Relaxed structures: In0.0625Al0.9375As0.625Sb0.375/In0.5Ga0.5As on InP(001)

Each layer is strained to the substrate's lattice, and an alloy is one quasirandom cell.

A superlattice of the two layers (Al22As37Ga12In14Sb11), relaxed in r2SCAN:
96
Lattice="8.3226 0 0 0 8.3226 0 0 0 35.1236" pbc="T T T"
In 8.212 0.011 0.72
Al 4.286 4.175 0.721
Al 8.185 4.152 0.705
Al 4.29 8.303 0.681
Sb 2.188 0.002 2.235
As 6.23 4.142 2.221
Sb 2.077 4.158 2.156
As 6.126 0.019 2.29
Al 6.216 6.23 3.579
Al 6.143 2.093 3.66
Al 2.079 6.22 3.748
Al 2.196 2.104 3.792
As 4.201 2.094 5.201
Sb 8.3 2.081 5.207
Sb 8.268 6.246 5.237
Sb 4.195 6.233 5.25
Al 4.174 0.123 6.689
Al 4.176 4.042 6.692
Al 8.314 0.014 6.814
Al 8.311 4.151 6.813
As 2.121 0.038 8.117
As 6.204 0.041 8.111
As 2.131 4.128 8.101
As 6.194 4.126 8.102
Al 2.215 6.237 9.43
Al 6.126 6.24 9.391
Al 2.103 2.094 9.526
Al 6.222 2.09 9.489
As 8.296 2.17 10.809
Sb 8.309 6.164 10.846
As 4.189 2.071 10.886
As 4.196 6.248 10.898
Al 4.249 4.147 12.238
Al 4.245 0.009 12.27
In 8.233 0.116 12.407
Al 8.21 4.031 12.38
Sb 2.124 4.091 13.79
As 6.171 4.108 13.773
As 6.086 0.034 13.885
Sb 2.207 0.051 13.918
Al 6.188 6.207 15.123
Al 6.084 2.1 15.271
Al 2.095 6.195 15.327
Al 2.252 2.116 15.52
Sb 8.249 6.171 16.747
Sb 8.261 2.147 16.773
Sb 4.204 6.225 16.846
As 4.248 2.093 16.937
Ga 4.214 0.054 18.355
Ga 4.207 4.103 18.367
Ga 8.267 4.168 18.399
In 8.277 8.313 18.466
As 2.085 4.145 19.659
As 2.219 0.021 19.78
As 6.226 4.219 19.802
As 6.103 8.248 19.918
In 2.124 2.125 21.314
In 2.137 6.203 21.271
Ga 6.181 6.195 21.273
In 6.203 2.111 21.358
As 8.214 6.239 22.646
As 0.014 2.074 22.827
As 4.269 6.131 22.81
As 4.152 2.193 22.955
Ga 4.202 4.207 24.331
In 8.286 4.212 24.3
In 4.196 8.282 24.322
In 8.277 8.263 24.304
As 2.181 4.275 25.711
As 6.143 4.171 25.832
As 2.07 8.21 25.822
As 6.243 0.005 25.941
In 2.111 2.115 27.206
Ga 6.204 2.121 27.242
Ga 2.115 6.207 27.204
Ga 6.211 6.217 27.228
As 0.01 6.136 28.511
As 8.224 2.194 28.623
As 4.155 6.247 28.614
As 4.254 2.074 28.731
Ga 4.18 4.203 30.006
Ga 8.296 4.205 30.016
Ga 4.189 8.278 30.047
In 8.307 8.289 30.006
As 2.09 4.173 31.325
As 6.226 4.281 31.387
As 2.175 8.317 31.442
As 6.16 8.2 31.5
In 2.13 2.123 32.947
In 6.204 2.114 32.853
Ga 6.22 6.201 32.918
In 2.105 6.203 32.975
As 8.284 2.184 34.399
As 8.192 6.146 34.378
As 4.216 2.094 34.532
As 4.299 6.218 34.453
